Relaxed surfaces of Ac2TeAs (R-3m)

Miller indices refer to the conventional cell with roughly a = 4.6 Å, c = 22.6 Å. A slab's termination, or an adsorbate's site, needn't be the most stable one. Unless it was free, the lattice is the bulk crystal's, which may come from another functional.

A (10-14) slab (6 Ac, 3 As and 3 Te atoms), relaxed in RPBE:
12
Lattice="4.6366 0 0 0 9.4589 0 0 0 22.6622" pbc="T T F"
Te 2.318 2.427 7.812
As 2.318 7.126 8.03
Ac 0 4.988 8.107
Ac 0 9.328 8.261
As 0 0 11.331
Te 0 4.729 11.331
Ac 2.318 7.29 11.31
Ac 2.318 2.169 11.352
Ac 0 0.131 14.401
As 2.318 2.333 14.633
Ac 0 4.47 14.555
Te 2.318 7.032 14.85

A (10-14) slab with H added as an adsorbate (12 Ac, 6 As, 1 H and 6 Te atoms), relaxed in RPBE with the first 14 atoms held:
25
Lattice="9.2732 0 0 0 9.4589 0 0 0 22.6622" pbc="T T F"
Te 2.318 2.427 6.562
Te 6.955 2.427 6.562
As 2.318 7.126 6.78
As 6.955 7.126 6.78
Ac 0 4.988 6.857
Ac 4.637 4.988 6.857
Ac 0 9.328 7.011
Ac 4.637 9.328 7.011
As 0 0 10.081
As 4.637 0 10.081
Te 0 4.729 10.081
Te 4.637 4.729 10.081
Ac 2.318 7.29 10.06
Ac 6.955 7.29 10.06
Ac 2.301 2.176 10.057
Ac 6.972 2.176 10.057
Ac 4.637 0.097 13.134
As 2.499 2.353 13.2
As 6.774 2.353 13.2
Ac 0 0.305 13.312
Ac 4.637 4.557 13.288
Ac 0 4.266 13.482
Te 2.248 7.047 13.606
Te 7.025 7.047 13.605
H 0 2.252 14.742

A (10-14) slab with CO added as an adsorbate (12 Ac, 6 As, 1 C, 1 O and 6 Te atoms), relaxed in RPBE with the first 14 atoms held:
26
Lattice="9.2732 0 0 0 9.4589 0 0 0 22.6622" pbc="T T F"
Te 2.318 2.427 6.562
Te 6.955 2.427 6.562
As 2.318 7.126 6.78
As 6.955 7.126 6.78
Ac 0 4.988 6.857
Ac 4.637 4.988 6.857
Ac 0 9.328 7.011
Ac 4.637 9.328 7.011
As 0 0 10.081
As 4.637 0 10.081
Te 0 4.729 10.081
Te 4.637 4.729 10.081
Ac 2.318 7.29 10.06
Ac 6.955 7.29 10.06
Ac 2.31 2.178 10.102
Ac 6.963 2.178 10.102
Ac 0 0.138 13.176
Ac 4.637 0.104 13.156
As 2.355 2.305 13.341
As 6.919 2.305 13.341
Ac 4.637 4.473 13.314
Ac 0 4.406 13.418
Te 2.314 7.028 13.585
Te 6.959 7.028 13.585
C 0 2.943 15.78
O 0 2.231 16.695

A (10-14) slab with CO added as an adsorbate (12 Ac, 6 As, 1 C, 1 O and 6 Te atoms), relaxed in RPBE with the first 14 atoms held:
26
Lattice="9.2732 0 0 0 9.4589 0 0 0 22.6622" pbc="T T F"
Te 2.318 2.427 6.562
Te 6.955 2.427 6.562
As 2.318 7.126 6.78
As 6.955 7.126 6.78
Ac 0 4.988 6.857
Ac 4.637 4.988 6.857
Ac 0 9.328 7.011
Ac 4.637 9.328 7.011
As 0 0 10.081
As 4.637 0 10.081
Te 0 4.729 10.081
Te 4.637 4.729 10.081
Ac 2.318 7.29 10.06
Ac 6.955 7.29 10.06
Ac 2.315 2.183 10.06
Ac 6.956 2.188 10.1
Ac 4.688 0.117 13.154
Ac 9.229 0.133 13.163
As 2.335 2.194 13.228
As 6.952 2.351 13.353
Ac 4.531 4.448 13.472
Ac 0.154 4.455 13.5
Te 2.324 7.14 13.49
Te 6.962 6.991 13.577
C 2.15 4.221 15.25
O 3.163 4.256 15.901
